Relaxed surfaces of BeCu4 (I4/mmm)

Miller indices refer to the conventional cell with roughly a = 2.6 Å, c = 16.4 Å. A slab's termination, or an adsorbate's site, needn't be the most stable one. Unless it was free, the lattice is the bulk crystal's, which may come from another functional.

A (105) slab (5 Be and 20 Cu atoms), relaxed in RPBE:
25
Lattice="2.6336 0 0 -1.3168 10.5632 0 0 0 22.6688" pbc="T T F"
Cu 0 7.571 7.114
Cu 1.317 9.819 7.225
Cu 1.317 1.475 7.305
Cu 0 3.711 7.329
Be 1.317 5.626 7.257
Be 1.317 4.027 9.23
Cu 0 5.955 9.162
Cu 1.317 8.186 9.239
Cu 0 2.096 9.43
Cu 0 10.412 9.357
Cu 0 4.273 11.159
Be 1.317 2.356 11.334
Cu 1.317 6.527 11.296
Cu 0 8.748 11.373
Cu 0 0.439 11.509
Cu 0 2.615 13.238
Cu 1.317 4.862 13.311
Be 1.317 0.684 13.439
Cu 0 7.088 13.43
Cu 1.317 9.32 13.507
Cu 0 1 15.339
Cu 1.317 3.236 15.364
Cu 0 5.455 15.444
Be 0 9.649 15.412
Cu 1.317 7.704 15.555

A (105) slab with Cl added as an adsorbate (15 Be, 1 Cl and 60 Cu atoms), relaxed in RPBE with the first 42 atoms held:
76
Lattice="7.9007 0 0 -1.3168 10.5632 0 0 0 22.6688" pbc="T T F"
Cu 0 7.571 5.864
Cu 2.634 7.571 5.864
Cu 5.267 7.571 5.864
Be 1.317 5.626 6.007
Be 3.95 5.626 6.007
Be 6.584 5.626 6.007
Cu 1.317 9.819 5.975
Cu 3.95 9.819 5.975
Cu 6.584 9.819 5.975
Cu 1.317 1.475 6.055
Cu 3.95 1.475 6.055
Cu 6.584 1.475 6.055
Cu 0 3.711 6.079
Cu 2.634 3.711 6.079
Cu 5.267 3.711 6.079
Cu 0 5.955 7.912
Cu 2.634 5.955 7.912
Cu 5.267 5.955 7.912
Be 1.317 4.027 7.98
Be 3.95 4.027 7.98
Be 6.584 4.027 7.98
Cu 1.317 8.186 7.989
Cu 3.95 8.186 7.989
Cu 6.584 8.186 7.989
Cu 0 10.412 8.107
Cu 2.634 10.412 8.107
Cu 5.267 10.412 8.107
Cu 0 2.096 8.18
Cu 2.634 2.096 8.18
Cu 5.267 2.096 8.18
Cu 0 4.273 9.909
Cu 2.634 4.273 9.909
Cu 5.267 4.273 9.909
Cu 1.317 6.527 10.046
Cu 3.95 6.527 10.046
Cu 6.584 6.527 10.046
Be 1.317 2.356 10.084
Be 3.95 2.356 10.084
Be 6.584 2.356 10.084
Cu 0 8.748 10.123
Cu 2.634 8.748 10.123
Cu 5.267 8.748 10.123
Cu -0.004 0.431 10.263
Cu 2.637 0.43 10.265
Cu 5.267 0.449 10.258
Cu -0.002 2.621 11.988
Cu 2.636 2.62 11.987
Cu 5.268 2.626 11.978
Cu 1.317 4.877 12.047
Cu 3.951 4.874 12.054
Cu 6.583 4.872 12.054
Be 1.314 0.715 12.161
Be 3.958 0.69 12.2
Be 6.579 0.689 12.201
Cu 0 7.099 12.166
Cu 2.629 7.102 12.164
Cu 5.271 7.101 12.162
Cu 3.951 9.306 12.189
Cu 6.604 9.36 12.347
Cu 1.295 9.362 12.35
Cu -0.058 1.01 14.066
Cu 2.692 1.009 14.063
Cu 5.269 1.034 14.103
Cu 1.316 3.265 14.073
Cu 3.957 3.257 14.105
Cu 6.581 3.261 14.107
Be 2.753 9.623 14.119
Be 5.152 9.619 14.122
Cu 0.001 5.463 14.185
Cu 2.637 5.453 14.185
Cu 5.267 5.453 14.183
Cu 1.334 7.672 14.284
Cu 3.949 7.669 14.292
Cu 6.567 7.671 14.282
Be -0.005 9.594 14.366
Cl 1.321 0.177 16.039

A (105) slab with Cl added as an adsorbate (15 Be, 1 Cl and 60 Cu atoms), relaxed in RPBE with the first 42 atoms held:
76
Lattice="7.9007 0 0 -1.3168 10.5632 0 0 0 22.6688" pbc="T T F"
Cu 0 7.571 5.864
Cu 2.634 7.571 5.864
Cu 5.267 7.571 5.864
Be 1.317 5.626 6.007
Be 3.95 5.626 6.007
Be 6.584 5.626 6.007
Cu 1.317 9.819 5.975
Cu 3.95 9.819 5.975
Cu 6.584 9.819 5.975
Cu 1.317 1.475 6.055
Cu 3.95 1.475 6.055
Cu 6.584 1.475 6.055
Cu 0 3.711 6.079
Cu 2.634 3.711 6.079
Cu 5.267 3.711 6.079
Cu 0 5.955 7.912
Cu 2.634 5.955 7.912
Cu 5.267 5.955 7.912
Be 1.317 4.027 7.98
Be 3.95 4.027 7.98
Be 6.584 4.027 7.98
Cu 1.317 8.186 7.989
Cu 3.95 8.186 7.989
Cu 6.584 8.186 7.989
Cu 0 10.412 8.107
Cu 2.634 10.412 8.107
Cu 5.267 10.412 8.107
Cu 0 2.096 8.18
Cu 2.634 2.096 8.18
Cu 5.267 2.096 8.18
Cu 0 4.273 9.909
Cu 2.634 4.273 9.909
Cu 5.267 4.273 9.909
Cu 1.317 6.527 10.046
Cu 3.95 6.527 10.046
Cu 6.584 6.527 10.046
Be 1.317 2.356 10.084
Be 3.95 2.356 10.084
Be 6.584 2.356 10.084
Cu 0 8.748 10.123
Cu 2.634 8.748 10.123
Cu 5.267 8.748 10.123
Cu 0.011 0.43 10.255
Cu 2.633 0.428 10.259
Cu 5.256 0.432 10.257
Cu -0.004 2.629 11.977
Cu 2.633 2.642 11.972
Cu 5.272 2.625 11.974
Be 6.586 0.688 12.128
Cu 1.315 4.871 12.053
Cu 3.954 4.873 12.051
Cu 6.583 4.87 12.051
Cu 5.266 7.101 12.15
Be 1.318 0.7 12.175
Be 3.947 0.699 12.175
Cu 0 7.101 12.161
Cu 2.635 7.101 12.163
Cu 3.938 9.338 12.31
Cu 6.596 9.336 12.308
Cu 1.316 9.352 12.355
Cu -0.023 1.023 14.046
Cu 5.292 1.019 14.041
Cu 2.635 1.072 14.015
Cu 6.584 3.246 14.108
Cu 1.307 3.252 14.105
Cu 3.964 3.25 14.102
Cu -0.014 5.442 14.187
Cu 2.649 5.44 14.184
Cu 5.27 5.455 14.18
Cu 1.317 7.601 14.243
Be 5.271 9.657 14.202
Cu 3.968 7.681 14.274
Cu 6.567 7.681 14.274
Be -0.045 9.661 14.322
Be 2.677 9.663 14.326
Cl 1.314 9.706 16.007

A (105) slab with OH added as an adsorbate (15 Be, 60 Cu, 1 H and 1 O atoms), relaxed in RPBE with the first 42 atoms held:
77
Lattice="7.9007 0 0 -1.3168 10.5632 0 0 0 22.6688" pbc="T T F"
Cu 0 7.571 5.864
Cu 2.634 7.571 5.864
Cu 5.267 7.571 5.864
Be 1.317 5.626 6.007
Be 3.95 5.626 6.007
Be 6.584 5.626 6.007
Cu 1.317 9.819 5.975
Cu 3.95 9.819 5.975
Cu 6.584 9.819 5.975
Cu 1.317 1.475 6.055
Cu 3.95 1.475 6.055
Cu 6.584 1.475 6.055
Cu 0 3.711 6.079
Cu 2.634 3.711 6.079
Cu 5.267 3.711 6.079
Cu 0 5.955 7.912
Cu 2.634 5.955 7.912
Cu 5.267 5.955 7.912
Be 1.317 4.027 7.98
Be 3.95 4.027 7.98
Be 6.584 4.027 7.98
Cu 1.317 8.186 7.989
Cu 3.95 8.186 7.989
Cu 6.584 8.186 7.989
Cu 0 10.412 8.107
Cu 2.634 10.412 8.107
Cu 5.267 10.412 8.107
Cu 0 2.096 8.18
Cu 2.634 2.096 8.18
Cu 5.267 2.096 8.18
Cu 0 4.273 9.909
Cu 2.634 4.273 9.909
Cu 5.267 4.273 9.909
Cu 1.317 6.527 10.046
Cu 3.95 6.527 10.046
Cu 6.584 6.527 10.046
Be 1.317 2.356 10.084
Be 3.95 2.356 10.084
Be 6.584 2.356 10.084
Cu 0 8.748 10.123
Cu 2.634 8.748 10.123
Cu 5.267 8.748 10.123
Cu 0 0.428 10.245
Cu 2.624 0.429 10.259
Cu 5.276 0.427 10.256
Cu 2.638 2.616 11.975
Cu 5.264 2.626 11.981
Cu 0 2.659 11.963
Be 3.954 0.682 12.135
Cu 1.328 4.874 12.05
Cu 3.945 4.865 12.051
Cu 6.58 4.874 12.056
Be 1.305 0.698 12.159
Be 6.593 0.702 12.158
Cu 0.012 7.099 12.153
Cu 2.634 7.112 12.158
Cu 5.255 7.097 12.152
Cu 1.295 9.348 12.343
Cu 3.973 9.346 12.342
Cu 6.582 9.343 12.329
Cu 2.649 1.011 14.047
Cu 0.002 1.145 13.982
Cu 5.252 1.015 14.052
Cu 3.948 3.239 14.11
Cu 1.344 3.264 14.11
Cu 6.564 3.266 14.114
Cu 0.028 5.432 14.187
Cu 5.237 5.435 14.191
Cu 2.639 5.464 14.185
Cu 6.584 7.535 14.208
Be 2.635 9.659 14.246
Cu 1.329 7.688 14.29
Cu 3.94 7.691 14.291
Be -0.002 9.672 14.401
Be 5.271 9.672 14.399
O 6.583 9.697 15.429
H 6.583 9.788 16.396

A (105) slab with OH added as an adsorbate (15 Be, 60 Cu, 1 H and 1 O atoms), relaxed in RPBE with the first 42 atoms held:
77
Lattice="7.9007 0 0 -1.3168 10.5632 0 0 0 22.6688" pbc="T T F"
Cu 0 7.571 5.864
Cu 2.634 7.571 5.864
Cu 5.267 7.571 5.864
Be 1.317 5.626 6.007
Be 3.95 5.626 6.007
Be 6.584 5.626 6.007
Cu 1.317 9.819 5.975
Cu 3.95 9.819 5.975
Cu 6.584 9.819 5.975
Cu 1.317 1.475 6.055
Cu 3.95 1.475 6.055
Cu 6.584 1.475 6.055
Cu 0 3.711 6.079
Cu 2.634 3.711 6.079
Cu 5.267 3.711 6.079
Cu 0 5.955 7.912
Cu 2.634 5.955 7.912
Cu 5.267 5.955 7.912
Be 1.317 4.027 7.98
Be 3.95 4.027 7.98
Be 6.584 4.027 7.98
Cu 1.317 8.186 7.989
Cu 3.95 8.186 7.989
Cu 6.584 8.186 7.989
Cu 0 10.412 8.107
Cu 2.634 10.412 8.107
Cu 5.267 10.412 8.107
Cu 0 2.096 8.18
Cu 2.634 2.096 8.18
Cu 5.267 2.096 8.18
Cu 0 4.273 9.909
Cu 2.634 4.273 9.909
Cu 5.267 4.273 9.909
Cu 1.317 6.527 10.046
Cu 3.95 6.527 10.046
Cu 6.584 6.527 10.046
Be 1.317 2.356 10.084
Be 3.95 2.356 10.084
Be 6.584 2.356 10.084
Cu 0 8.748 10.123
Cu 2.634 8.748 10.123
Cu 5.267 8.748 10.123
Cu -0.004 0.429 10.259
Cu 2.638 0.428 10.261
Cu 5.266 0.448 10.251
Cu -0.004 2.626 11.987
Cu 2.638 2.625 11.986
Cu 5.268 2.63 11.979
Cu 1.318 4.879 12.047
Be 1.314 0.727 12.147
Cu 3.95 4.877 12.055
Cu 6.583 4.874 12.055
Be 3.966 0.691 12.19
Be 6.572 0.691 12.191
Cu 0 7.099 12.164
Cu 2.626 7.106 12.166
Cu 5.273 7.105 12.163
Cu 3.951 9.305 12.189
Cu 1.288 9.371 12.365
Cu 6.611 9.368 12.362
Cu -0.084 1.022 14.055
Cu 2.72 1.023 14.052
Cu 5.27 1.037 14.11
Cu 1.316 3.267 14.071
Cu 3.958 3.262 14.111
Cu 6.581 3.266 14.113
Be 2.766 9.623 14.123
Be 5.141 9.617 14.127
Cu 0.001 5.463 14.187
Cu 2.637 5.452 14.189
Cu 5.265 5.453 14.186
Cu 1.336 7.667 14.288
Cu 3.949 7.667 14.3
Cu 6.563 7.665 14.287
Be -0.01 9.562 14.459
O 1.32 0.117 15.529
H 1.312 0.043 16.494
